Relaxed structures: P-62m Pd2Si(10-10) on Fm-3m SrS(100)

4 cells of Pd2Si(10-10) on 5 of SrS(100), with [1-21-6] along [01-3]; the film is strained by +4.2% and −3.5% in the plane and −0.1% along its normal. The learned potential PET-MAD placed the film on the substrate, for up to three pairs of terminations. DFT then relaxed up to 6 Å on each side of the interface, with the rest of the substrate held and the rest of the film rigid, and the same atoms of each slab alone.

The interface (72 Pd, 30 S, 36 Si and 30 Sr atoms), relaxed in r2SCAN+rVV10:
168
Lattice="4.2603 8.5205 0 -8.5205 4.2603 0 0 0 46.08" pbc="T T F"
S -8.517 4.264 6.635
S -4.257 4.264 6.635
S 0.004 4.264 6.635
S -4.257 8.524 6.635
S 0.004 8.524 6.635
Sr -2.126 2.133 6.681
Sr -6.387 6.393 6.681
Sr -2.126 6.393 6.681
Sr 2.134 6.393 6.681
Sr -2.126 10.653 6.681
S -2.127 2.134 9.638
Sr -8.516 4.264 9.623
Sr -4.255 4.264 9.623
Sr 0.005 4.264 9.623
S -6.387 6.395 9.638
S -2.127 6.395 9.638
S 2.133 6.395 9.638
Sr -4.255 8.524 9.623
Sr 0.005 8.524 9.623
S -2.127 10.655 9.638
S 0 0 12.645
Sr -2.13 2.13 12.645
S -4.26 4.26 12.645
S 0 4.26 12.645
Sr -6.39 6.39 12.645
Sr -2.13 6.39 12.645
Sr 2.13 6.39 12.645
S -4.26 8.521 12.645
S 0 8.521 12.645
Sr -2.13 10.651 12.645
Sr 0 0 15.657
S -2.13 2.13 15.657
Sr -4.26 4.26 15.657
Sr 0 4.26 15.657
S -6.39 6.39 15.657
S -2.13 6.39 15.657
S 2.13 6.39 15.657
Sr -4.26 8.521 15.657
Sr 0 8.521 15.657
S -2.13 10.651 15.657
S -4.279 4.243 18.63
S -4.269 8.502 18.634
Sr -2.129 2.117 18.655
S -0.004 4.262 18.692
Sr -6.421 6.385 18.653
Sr -2.137 6.357 18.687
Sr 2.117 6.397 18.655
S -0.031 8.508 18.68
Sr -2.148 10.637 18.667
S -4.261 12.768 18.655
S -2.136 2.108 21.581
Sr -4.36 4.202 21.569
S -6.446 6.349 21.645
S 2.162 6.454 21.598
Sr -4.298 8.481 21.568
Sr -8.499 4.279 21.672
Sr -0.029 8.51 21.688
S -2.167 10.618 21.724
Sr -0.024 4.242 21.767
S -2.204 6.289 21.752
Pd 2.758 7.068 23.961
Pd -1.956 2.037 24.078
Pd -3.024 5.415 24.126
Pd -3.991 8.608 24.406
Pd -1.995 10.732 24.399
Si -5.156 6.578 24.527
Si -4.013 3.106 24.558
Pd -7.487 5.893 24.586
Si 2.229 4.894 24.672
Si 1.063 8.539 24.68
Pd -0.075 4.336 24.849
Pd -1.205 7.805 24.779
Si -3.458 12.22 25.716
Pd -5.355 4.563 25.882
Si -1.449 5.838 26.147
Pd 0.985 6.585 26.198
Si -0.426 2.512 26.282
Pd -2.576 3.698 26.349
Pd 2.842 8.836 26.258
Si -2.503 9.127 26.303
Pd 0 9.889 26.42
Pd -4.753 10.246 26.386
Pd -3.643 6.837 26.46
Pd -6.373 7.726 26.624
Pd -7.466 5.412 27.647
Pd -2.208 11.098 27.628
Pd -1.093 7.669 27.739
Pd -0.114 4.531 27.76
Si 1.251 8.393 28.121
Si -4.157 3.228 28.153
Si 2.217 5.388 28.168
Si -5.19 6.22 28.183
Pd -1.501 2.184 28.488
Pd -3.574 8.728 28.536
Pd -2.61 5.426 28.562
Pd 3.79 7.586 28.602
Pd 1.592 3.289 29.642
Pd -5.864 4.354 29.642
Pd 0.527 6.484 29.642
Pd -0.538 9.68 29.642
Si 0.133 1.024 29.985
Si -0.932 4.219 29.985
Si -1.997 7.414 29.985
Si -3.062 10.609 29.985
Pd -3.256 3.447 30.357
Pd -4.321 6.642 30.357
Pd 2.069 8.772 30.357
Pd -5.386 9.837 30.357
Pd -1.062 2.393 31.846
Si -4.667 4.75 31.847
Pd 0.553 4.711 31.849
Pd -2.127 5.588 31.846
Pd -6.902 5.777 31.849
Si 1.723 6.88 31.847
Si -5.732 7.945 31.847
Pd -0.512 7.907 31.849
Pd -3.192 8.783 31.846
Si 0.658 10.075 31.847
Pd -1.577 11.102 31.849
Pd -4.257 11.978 31.846
Pd -3.255 3.446 33.335
Pd -4.32 6.641 33.335
Pd 2.07 8.772 33.335
Pd -5.385 9.837 33.335
Si 0.131 1.024 33.712
Si -0.934 4.219 33.712
Si -1.999 7.415 33.712
Si -3.064 10.61 33.712
Pd 1.595 3.289 34.054
Pd -5.861 4.354 34.054
Pd 0.529 6.485 34.054
Pd -0.536 9.68 34.054
Pd -1.53 2.246 35.149
Pd -2.595 5.441 35.149
Pd -3.66 8.636 35.149
Pd -4.725 11.832 35.149
Si -4.149 3.15 35.543
Si 2.241 5.281 35.543
Si -5.214 6.346 35.543
Si 1.176 8.476 35.543
Pd -0.063 4.511 35.96
Pd -7.519 5.576 35.96
Pd -1.128 7.707 35.96
Pd -2.193 10.902 35.96
Pd -2.591 3.668 37.291
Pd -3.656 6.863 37.291
Pd 2.734 8.993 37.291
Pd -4.721 10.058 37.291
Pd -5.353 4.524 37.425
Pd 1.038 6.654 37.425
Pd -6.418 7.719 37.425
Pd -0.027 9.849 37.425
Si -0.379 2.631 37.521
Si -1.444 5.826 37.521
Si -2.509 9.021 37.521
Si -3.574 12.216 37.521
Pd -0.069 4.511 38.977
Pd -7.525 5.576 38.977
Pd -1.134 7.706 38.977
Pd -2.2 10.901 38.977
Si -4.135 3.152 39.161
Si 2.256 5.283 39.161
Si -5.2 6.348 39.161
Si 1.191 8.478 39.161
Pd -1.992 2.092 39.457
Pd -3.057 5.287 39.457
Pd 3.333 7.417 39.457
Pd -4.122 8.482 39.457

The strained slab of P-62m Pd2Si(10-10) alone (72 Pd and 36 Si atoms), relaxed in r2SCAN+rVV10:
108
Lattice="4.2603 8.5205 0 -8.5205 4.2603 0 0 0 28.8" pbc="T T F"
Pd -1.942 2.095 6.81
Pd -3.271 5.205 6.815
Pd 3.124 7.335 6.817
Pd -4.072 8.488 6.809
Si -4.126 2.96 7.115
Si 2.265 5.089 7.114
Si -5.302 6.487 7.116
Si 1.09 8.615 7.114
Pd -0.038 4.348 7.299
Pd -7.588 5.696 7.3
Pd -1.198 7.828 7.298
Pd -2.17 10.741 7.3
Si -1.504 5.793 8.55
Pd -5.387 4.499 8.629
Pd 1.004 6.628 8.623
Si -3.635 12.183 8.555
Si -0.424 2.603 8.861
Si -2.553 8.994 8.861
Pd -2.623 3.646 8.97
Pd -3.687 6.84 8.97
Pd 2.702 8.968 8.972
Pd -4.754 10.035 8.972
Pd -6.437 7.699 9.064
Pd -0.046 9.83 9.062
Pd -0.138 4.603 10.261
Pd -7.516 5.436 10.262
Pd -1.124 7.565 10.261
Pd -2.267 10.992 10.262
Si -4.215 3.21 10.717
Si 2.174 5.339 10.718
Si -5.224 6.232 10.717
Si 1.165 8.364 10.718
Pd -1.469 2.255 11.134
Pd -2.679 5.401 11.105
Pd 3.713 7.531 11.106
Pd -3.597 8.644 11.134
Pd 1.557 3.264 12.204
Pd -5.899 4.33 12.204
Pd 0.492 6.46 12.204
Pd -0.573 9.655 12.204
Si 0.098 0.999 12.547
Si -0.967 4.194 12.547
Si -2.033 7.389 12.547
Si -3.098 10.585 12.547
Pd -3.291 3.422 12.919
Pd -4.356 6.617 12.919
Pd 2.034 8.747 12.919
Pd -5.421 9.812 12.919
Pd -1.097 2.368 14.408
Si -4.702 4.725 14.409
Pd 0.518 4.687 14.411
Pd -2.162 5.563 14.408
Pd -6.937 5.752 14.411
Si 1.688 6.855 14.409
Si -5.767 7.92 14.409
Pd -0.547 7.882 14.411
Pd -3.227 8.758 14.408
Si 0.623 10.05 14.409
Pd -1.612 11.077 14.411
Pd -4.292 11.954 14.408
Pd -3.29 3.422 15.897
Pd -4.355 6.617 15.897
Pd 2.035 8.747 15.897
Pd -5.42 9.812 15.897
Si 0.096 1 16.274
Si -0.969 4.195 16.274
Si -2.034 7.39 16.274
Si -3.099 10.585 16.274
Pd 1.559 3.265 16.616
Pd -5.896 4.33 16.616
Pd 0.494 6.46 16.616
Pd -0.571 9.655 16.616
Pd -1.565 2.221 17.711
Pd -2.63 5.417 17.711
Pd 3.76 7.547 17.711
Pd -3.695 8.612 17.711
Si -4.184 3.126 18.105
Si 2.206 5.256 18.105
Si -5.249 6.321 18.105
Si 1.141 8.451 18.105
Pd -0.098 4.487 18.522
Pd -7.554 5.552 18.522
Pd -1.163 7.682 18.522
Pd -2.228 10.877 18.522
Pd -2.627 3.643 19.853
Pd -3.692 6.839 19.853
Pd 2.699 8.969 19.853
Pd -4.757 10.034 19.853
Pd -5.388 4.499 19.987
Pd 1.003 6.629 19.987
Pd -6.453 7.694 19.987
Pd -0.063 9.824 19.987
Si -0.414 2.606 20.083
Si -1.479 5.801 20.083
Si -2.544 8.997 20.083
Si -3.609 12.192 20.083
Pd -0.104 4.486 21.539
Pd -7.56 5.551 21.539
Pd -1.17 7.681 21.539
Pd -2.235 10.877 21.539
Si -4.17 3.128 21.723
Si 2.221 5.258 21.723
Si -5.235 6.323 21.723
Si 1.155 8.453 21.723
Pd -2.027 2.067 22.019
Pd -3.092 5.262 22.019
Pd 3.298 7.392 22.019
Pd -4.157 8.457 22.019

The interface (72 Pd, 30 S, 36 Si and 30 Sr atoms), relaxed in r2SCAN+rVV10:
168
Lattice="4.2603 8.5205 0 -8.5205 4.2603 0 0 0 46.08" pbc="T T F"
S -8.517 4.264 6.615
S -4.257 4.264 6.615
S 0.004 4.264 6.615
S -4.257 8.524 6.615
S 0.004 8.524 6.615
Sr -2.126 2.133 6.661
Sr -6.387 6.393 6.661
Sr -2.126 6.393 6.661
Sr 2.134 6.393 6.661
Sr -2.126 10.653 6.661
S -2.127 2.134 9.618
Sr -8.516 4.264 9.603
Sr -4.255 4.264 9.603
Sr 0.005 4.264 9.603
S -6.387 6.395 9.618
S -2.127 6.395 9.618
S 2.133 6.395 9.618
Sr -4.255 8.524 9.603
Sr 0.005 8.524 9.603
S -2.127 10.655 9.618
S 0 0 12.625
Sr -2.13 2.13 12.625
S -4.26 4.26 12.625
S 0 4.26 12.625
Sr -6.39 6.39 12.625
Sr -2.13 6.39 12.625
Sr 2.13 6.39 12.625
S -4.26 8.521 12.625
S 0 8.521 12.625
Sr -2.13 10.651 12.625
Sr 0 0 15.638
S -2.13 2.13 15.638
Sr -4.26 4.26 15.638
Sr 0 4.26 15.638
S -6.39 6.39 15.638
S -2.13 6.39 15.638
S 2.13 6.39 15.638
Sr -4.26 8.521 15.638
Sr 0 8.521 15.638
S -2.13 10.651 15.638
Sr -2.13 2.14 18.635
S -4.271 4.249 18.598
Sr -6.412 6.416 18.614
Sr -2.127 6.395 18.645
Sr 2.123 6.373 18.639
S -4.264 8.508 18.648
S 0.013 8.538 18.636
Sr -2.159 10.629 18.638
S -0.019 0.012 18.676
S -0.03 4.253 18.674
Sr -4.364 4.301 21.509
S -6.426 6.411 21.526
S 2.12 6.388 21.55
S -2.132 6.368 21.621
Sr -0.034 8.475 21.628
S -2.146 10.575 21.607
Sr -4.242 8.495 21.73
Sr -4.199 12.74 21.708
S -2.167 2.236 21.816
Sr 0.026 4.291 21.799
Si -2.721 2.534 24.048
Pd 1.37 6.263 24.034
Pd -5.915 6.415 23.996
Pd -2.059 9.915 24.098
Pd -1.455 6.808 24.172
Pd -4.767 3.672 24.401
Si -3.669 5.783 24.414
Si 2.875 8.004 24.592
Si -5.79 8.685 24.614
Pd 0.557 8.924 24.555
Pd -7.532 4.245 24.774
Pd 0.418 3.792 25.045
Pd -1.247 1.535 25.586
Pd -2.219 4.389 25.566
Pd -3.682 7.806 25.554
Pd -4.545 10.502 25.627
Si -0.165 5.904 25.99
Si -1.387 8.542 25.983
Si -2.1 11.2 26.118
Si -7.371 6.115 26.177
Pd -3.823 2.258 26.608
Pd -4.863 5.426 26.575
Pd 1.69 7.567 26.678
Pd -5.968 8.541 26.929
Pd -8.426 4.222 27.639
Pd -2.026 6.403 27.586
Pd -0.852 3.193 27.73
Pd -3.012 9.529 27.716
Si -3.246 4.141 28.001
Si 2.027 9.581 28.024
Si 3.105 6.287 28.093
Si -4.342 7.25 28.084
Pd -5.703 3.369 28.338
Pd 0.616 5.558 28.316
Pd -0.367 8.642 28.255
Pd -6.754 6.461 28.418
Pd -0.77 1.435 29.88
Pd -3.45 2.311 29.877
Si 0.4 3.603 29.878
Pd -1.835 4.63 29.88
Si -7.055 4.668 29.878
Pd -4.515 5.506 29.877
Si -0.665 6.798 29.878
Pd 1.875 7.636 29.877
Pd -2.9 7.825 29.88
Pd -5.58 8.701 29.877
Si -1.73 9.993 29.878
Pd -3.965 11.02 29.88
Pd -5.644 3.365 31.366
Pd 0.747 5.495 31.366
Pd -6.709 6.56 31.366
Pd -0.318 8.69 31.366
Si -3.322 4.138 31.743
Si 3.068 6.268 31.743
Si -4.387 7.333 31.743
Si 2.003 9.463 31.743
Pd -0.794 3.208 32.085
Pd -8.249 4.273 32.085
Pd -1.859 6.403 32.085
Pd -2.924 9.598 32.085
Pd -3.992 2.142 33.27
Pd -5.057 5.338 33.27
Pd 1.334 7.468 33.27
Pd -6.122 8.533 33.27
Si 0.94 2.007 33.612
Si -0.125 5.202 33.612
Si -1.191 8.397 33.612
Si -2.256 11.592 33.612
Pd -1.384 1.235 33.984
Pd -2.449 4.43 33.984
Pd -3.514 7.625 33.984
Pd -4.579 10.82 33.984
Si -2.816 2.533 35.432
Pd -0.235 3.393 35.435
Pd -7.691 4.458 35.435
Si -3.881 5.728 35.432
Pd -1.3 6.588 35.435
Si 2.509 7.859 35.432
Si -4.946 8.924 35.432
Pd -2.365 9.784 35.435
Pd -5.051 3.564 35.498
Pd 1.339 5.694 35.498
Pd -6.117 6.759 35.498
Pd 0.274 8.889 35.498
Pd -1.352 1.245 36.867
Pd -2.417 4.44 36.867
Pd -3.482 7.636 36.867
Pd -4.548 10.831 36.867
Si 0.932 2.008 37.394
Si -0.133 5.204 37.394
Si -1.198 8.399 37.394
Si -2.264 11.594 37.394
Pd -3.9 2.173 37.666
Pd -4.965 5.368 37.666
Pd 1.425 7.498 37.666
Pd -6.03 8.563 37.666
Pd -0.893 3.169 38.838
Pd -8.349 4.234 38.838
Pd -1.958 6.364 38.838
Pd -3.023 9.559 38.838
Si -3.309 4.148 39.085
Si 3.081 6.279 39.085
Si -4.374 7.343 39.085
Si 2.016 9.474 39.085
Pd -5.593 3.382 39.482
Pd 0.797 5.513 39.482
Pd -6.658 6.578 39.482
Pd -0.268 8.708 39.482

The strained slab of P-62m Pd2Si(10-10) alone (72 Pd and 36 Si atoms), relaxed in r2SCAN+rVV10:
108
Lattice="4.2603 8.5205 0 -8.5205 4.2603 0 0 0 28.8" pbc="T T F"
Si -3.138 2.439 6.839
Si -5.269 8.829 6.839
Pd -5.021 3.837 6.892
Pd 1.369 5.967 6.892
Pd -5.936 6.581 6.892
Pd 0.455 8.712 6.892
Si -3.678 5.809 6.967
Si 2.713 7.939 6.967
Pd -7.761 4.448 7.118
Pd -1.371 6.578 7.118
Pd 0.023 3.493 7.158
Pd -2.107 9.883 7.158
Pd -1.482 1.411 8.221
Pd -2.43 4.255 8.222
Pd -3.613 7.801 8.221
Pd -4.561 10.646 8.221
Si 0.943 1.976 8.68
Si -0.151 5.258 8.68
Si -1.187 8.367 8.68
Si -2.281 11.648 8.68
Pd -4.064 2.131 9.065
Pd -6.193 8.521 9.065
Pd -4.734 5.457 9.273
Pd 1.657 7.588 9.273
Pd -8.329 4.259 10.14
Pd -1.938 6.39 10.14
Pd -0.797 3.219 10.227
Pd -2.927 9.609 10.227
Si -3.279 4.045 10.568
Si -4.416 7.46 10.567
Si 1.974 9.59 10.567
Si -5.409 10.435 10.568
Pd -5.702 3.401 10.905
Pd 0.689 5.531 10.905
Pd -6.741 6.522 10.905
Pd -0.351 8.652 10.905
Pd -0.789 1.446 12.404
Pd -3.469 2.323 12.402
Si 0.381 3.615 12.402
Pd -1.854 4.641 12.404
Si -7.075 4.68 12.402
Pd -4.534 5.518 12.402
Si -0.684 6.81 12.402
Pd 1.856 7.648 12.402
Pd -2.919 7.837 12.404
Pd -5.599 8.713 12.402
Si -1.749 10.005 12.402
Pd -3.984 11.032 12.404
Pd -5.663 3.376 13.89
Pd 0.728 5.506 13.89
Pd -6.728 6.572 13.89
Pd -0.338 8.702 13.89
Si -3.342 4.149 14.267
Si 3.049 6.279 14.267
Si -4.407 7.344 14.267
Si 1.984 9.475 14.267
Pd -0.813 3.219 14.61
Pd -8.269 4.284 14.61
Pd -1.878 6.415 14.61
Pd -2.943 9.61 14.61
Pd -4.011 2.154 15.794
Pd -5.076 5.349 15.794
Pd 1.314 7.479 15.794
Pd -6.141 8.544 15.794
Si 0.92 2.019 16.137
Si -0.145 5.214 16.137
Si -1.21 8.409 16.137
Si -2.275 11.604 16.137
Pd -1.403 1.246 16.509
Pd -2.469 4.442 16.509
Pd -3.534 7.637 16.509
Pd -4.599 10.832 16.509
Si -2.835 2.545 17.957
Pd -0.254 3.405 17.959
Pd -5.071 3.575 18.023
Pd -7.71 4.47 17.959
Si -3.9 5.74 17.957
Pd 1.32 5.706 18.023
Pd -1.32 6.6 17.959
Pd -6.136 6.771 18.023
Si 2.49 7.87 17.957
Si -4.965 8.935 17.957
Pd 0.254 8.901 18.023
Pd -2.385 9.795 17.959
Pd -1.372 1.257 19.392
Pd -2.437 4.452 19.392
Pd -3.502 7.647 19.392
Pd -4.567 10.842 19.392
Si 0.912 2.02 19.918
Si -0.153 5.215 19.918
Si -1.218 8.41 19.918
Si -2.283 11.606 19.918
Pd -3.919 2.184 20.191
Pd -4.984 5.38 20.191
Pd 1.406 7.51 20.191
Pd -6.05 8.575 20.191
Pd -0.913 3.181 21.362
Pd -8.368 4.246 21.362
Pd -1.978 6.376 21.362
Pd -3.043 9.571 21.362
Si -3.329 4.16 21.609
Si 3.062 6.29 21.609
Si -4.394 7.355 21.609
Si 1.997 9.485 21.609
Pd -5.612 3.394 22.006
Pd 0.778 5.524 22.006
Pd -6.678 6.589 22.006
Pd -0.287 8.72 22.006

The interface (72 Pd, 30 S, 36 Si and 30 Sr atoms), relaxed in r2SCAN+rVV10:
168
Lattice="4.2603 8.5205 0 -8.5205 4.2603 0 0 0 46.08" pbc="T T F"
Sr -2.126 2.133 6.723
S -8.517 4.264 6.677
S -4.257 4.264 6.677
S 0.004 4.264 6.677
Sr -6.387 6.393 6.723
Sr -2.126 6.393 6.723
Sr 2.134 6.393 6.723
S -4.257 8.524 6.677
S 0.004 8.524 6.677
Sr -2.126 10.653 6.723
S -2.127 2.134 9.681
Sr -8.516 4.264 9.665
Sr -4.255 4.264 9.665
Sr 0.005 4.264 9.665
S -6.387 6.395 9.681
S -2.127 6.395 9.681
S 2.133 6.395 9.681
Sr -4.255 8.524 9.665
Sr 0.005 8.524 9.665
S -2.127 10.655 9.681
S 0 0 12.687
Sr -2.13 2.13 12.687
S -4.26 4.26 12.687
S 0 4.26 12.687
Sr -6.39 6.39 12.687
Sr -2.13 6.39 12.687
Sr 2.13 6.39 12.687
S -4.26 8.521 12.687
S 0 8.521 12.687
Sr -2.13 10.651 12.687
Sr 0 0 15.7
S -2.13 2.13 15.7
Sr -4.26 4.26 15.7
Sr 0 4.26 15.7
S -6.39 6.39 15.7
S -2.13 6.39 15.7
S 2.13 6.39 15.7
Sr -4.26 8.521 15.7
Sr 0 8.521 15.7
S -2.13 10.651 15.7
Sr -2.14 2.135 18.722
S -4.274 4.225 18.733
S -0.006 4.266 18.666
Sr -6.389 6.371 18.676
Sr -2.148 6.384 18.684
Sr 2.125 6.386 18.705
S -4.274 8.514 18.684
S 4.244 8.505 18.69
Sr -2.143 10.623 18.726
S 0.004 8.517 18.752
Sr -8.492 4.292 21.638
Sr 0.014 4.3 21.611
S -6.41 6.367 21.584
S -2.156 6.364 21.604
S 2.152 6.391 21.733
Sr -4.343 8.397 21.681
S -2.092 2.174 21.756
Sr -4.307 4.248 21.796
Sr -0.028 8.521 21.791
S -2.252 10.536 21.755
Pd -2.294 6.339 24.047
Pd -1.362 2.662 24.146
Pd -3.343 9.957 24.147
Pd 1.974 5.968 24.183
Pd 3.871 8.37 24.503
Si 0.714 3.92 24.668
Si -6.467 4.632 24.698
Si -0.144 6.933 24.699
Si -1.123 10.594 24.681
Pd 0.93 9.205 24.799
Pd -3.848 4.016 24.892
Pd -4.758 7.443 25.019
Pd -1.681 8.412 25.935
Pd 0.625 1.966 25.988
Pd -0.963 4.973 26.147
Si -3.193 6.126 26.305
Si -4.223 9.337 26.318
Pd -2.929 11.489 26.338
Si -2.11 2.741 26.379
Si 3.127 8.178 26.623
Pd 1.907 4.443 26.681
Pd -5.432 5.229 26.797
Pd 0.927 7.234 26.781
Pd -0.207 10.701 26.883
Pd -1.714 6.646 28.243
Si -6.789 6.676 28.2
Pd -4.415 7.466 28.22
Si -0.466 8.719 28.24
Pd -0.575 3.261 28.262
Pd -3.231 4.268 28.348
Pd -8.08 4.555 28.331
Si 0.456 5.469 28.33
Pd 3.159 6.371 28.335
Pd 1.961 9.553 28.258
Pd -2.704 9.661 28.307
Si -5.869 3.415 28.372
Pd 1.988 4.237 29.764
Pd -5.467 5.302 29.764
Pd 0.923 7.432 29.764
Pd -0.142 10.628 29.764
Si -2.081 2.88 30.14
Si -3.146 6.075 30.14
Si 3.244 8.206 30.14
Si -4.211 9.271 30.14
Pd 0.447 1.95 30.483
Pd -0.618 5.145 30.483
Pd -1.683 8.341 30.483
Pd -2.748 11.536 30.483
Pd -3.815 4.08 31.668
Pd 2.575 6.21 31.668
Pd -4.88 7.275 31.668
Pd 1.51 9.405 31.668
Si 1.116 3.945 32.01
Si -6.34 5.01 32.01
Si 0.051 7.14 32.01
Si -1.014 10.335 32.01
Pd -1.208 3.172 32.382
Pd -2.273 6.368 32.382
Pd 4.117 8.498 32.382
Pd -3.338 9.563 32.382
Si -1.554 1.28 33.872
Pd 0.987 2.118 33.871
Pd -3.789 2.307 33.874
Si -2.619 4.476 33.872
Pd -0.079 5.314 33.871
Pd -4.854 5.502 33.874
Pd 1.537 7.632 33.874
Si -3.684 7.671 33.872
Pd -1.144 8.509 33.871
Pd -5.919 8.697 33.874
Si -4.749 10.866 33.872
Pd -2.209 11.704 33.871
Pd -1.212 3.166 35.354
Pd -2.277 6.361 35.354
Pd 4.113 8.492 35.354
Pd -3.342 9.557 35.354
Si 1.126 3.945 35.703
Si -6.33 5.01 35.703
Si 0.061 7.14 35.703
Si -1.004 10.335 35.703
Pd -3.797 4.08 36.062
Pd 2.594 6.21 36.062
Pd -4.862 7.275 36.062
Pd 1.529 9.405 36.062
Pd 0.507 1.963 37.181
Pd -0.558 5.159 37.181
Pd -1.623 8.354 37.181
Pd -2.688 11.549 37.181
Si -2.008 2.903 37.617
Si -3.073 6.098 37.617
Si 3.317 8.228 37.617
Si -4.138 9.293 37.617
Pd 2.003 4.238 37.944
Pd -5.452 5.303 37.944
Pd 0.938 7.433 37.944
Pd -0.127 10.628 37.944
Pd -2.136 1.084 39.166
Pd -3.201 4.279 39.166
Pd 3.189 6.41 39.166
Pd -4.266 7.475 39.166
Si -5.714 3.439 39.404
Pd -0.415 3.431 39.424
Pd -7.87 4.496 39.424
Si 0.676 5.569 39.404
Si -6.779 6.634 39.404
Pd -1.48 6.627 39.424
Si -0.389 8.764 39.404
Pd -2.545 9.822 39.424

The strained slab of P-62m Pd2Si(10-10) alone (72 Pd and 36 Si atoms), relaxed in r2SCAN+rVV10:
108
Lattice="4.2603 8.5205 0 -8.5205 4.2603 0 0 0 28.8" pbc="T T F"
Pd 4.067 8.456 6.848
Pd -3.403 9.566 6.847
Pd -1.287 3.201 6.858
Pd -2.319 6.297 6.858
Si 1.068 3.567 7.193
Si -6.595 5.271 7.197
Si -0.216 7.418 7.194
Si -1.062 9.977 7.197
Pd -5.062 7.204 7.271
Pd 1.323 9.35 7.27
Pd -3.895 4.052 7.664
Pd 2.54 6.197 7.686
Pd -0.251 5.266 8.338
Pd -2.413 11.646 8.353
Pd 0.155 1.857 8.812
Pd -1.972 8.238 8.812
Si -2.208 2.808 8.946
Si -3.292 6.058 8.946
Si 3.102 8.205 8.944
Si -4.325 9.188 8.944
Pd 1.971 4.021 9.395
Pd -5.617 5.459 9.4
Pd 0.779 7.596 9.395
Pd -0.168 10.413 9.4
Si -5.793 3.419 10.742
Pd -3.424 4.208 10.75
Si 0.604 5.551 10.735
Pd -0.727 3.509 10.795
Pd -8.08 4.262 10.797
Pd 2.968 6.339 10.753
Pd -1.686 6.387 10.795
Pd -2.857 9.894 10.797
Si -7.093 6.538 10.929
Pd -4.314 7.46 10.916
Si -0.701 8.664 10.929
Pd 2.075 9.594 10.916
Pd 1.917 4.214 12.309
Pd -5.538 5.279 12.309
Pd 0.852 7.409 12.309
Pd -0.213 10.604 12.309
Si -2.152 2.857 12.686
Si -3.217 6.052 12.686
Si 3.173 8.182 12.686
Si -4.282 9.247 12.686
Pd 0.376 1.927 13.028
Pd -0.689 5.122 13.028
Pd -1.754 8.317 13.028
Pd -2.819 11.512 13.028
Pd -3.886 4.057 14.213
Pd 2.504 6.187 14.213
Pd -4.952 7.252 14.213
Pd 1.439 9.382 14.213
Si 1.045 3.921 14.556
Si -6.411 4.986 14.556
Si -0.02 7.116 14.556
Si -1.085 10.312 14.556
Pd -1.279 3.149 14.928
Pd -2.344 6.344 14.928
Pd 4.046 8.474 14.928
Pd -3.409 9.54 14.928
Si -1.625 1.257 16.417
Pd 0.916 2.095 16.417
Pd -3.86 2.284 16.419
Si -2.69 4.452 16.417
Pd -0.15 5.29 16.417
Pd -4.925 5.479 16.419
Si -3.755 7.647 16.417
Pd 1.466 7.609 16.419
Pd -1.215 8.485 16.417
Pd -5.99 8.674 16.419
Si -4.82 10.843 16.417
Pd -2.28 11.681 16.417
Pd -1.283 3.143 17.899
Pd -2.348 6.338 17.899
Pd 4.042 8.468 17.899
Pd -3.413 9.533 17.899
Si 1.055 3.921 18.248
Si -6.401 4.986 18.248
Si -0.01 7.117 18.248
Si -1.075 10.312 18.248
Pd -3.868 4.056 18.607
Pd 2.523 6.186 18.607
Pd -4.933 7.252 18.607
Pd 1.458 9.382 18.607
Pd 0.436 1.94 19.727
Pd -0.629 5.135 19.727
Pd -1.694 8.33 19.727
Pd -2.759 11.525 19.727
Si -2.079 2.88 20.162
Si -3.144 6.075 20.162
Si 3.246 8.205 20.162
Si -4.209 9.27 20.162
Pd 1.933 4.214 20.489
Pd -5.523 5.279 20.489
Pd 0.867 7.409 20.489
Pd -0.198 10.605 20.489
Pd -3.272 4.256 21.711
Pd 3.118 6.386 21.711
Pd -4.337 7.451 21.711
Pd 2.053 9.581 21.711
Si -5.785 3.416 21.949
Si 0.605 5.546 21.949
Si -6.85 6.611 21.949
Si -0.46 8.741 21.949
Pd -0.486 3.408 21.969
Pd -7.941 4.473 21.969
Pd -1.551 6.603 21.969
Pd -2.616 9.798 21.969
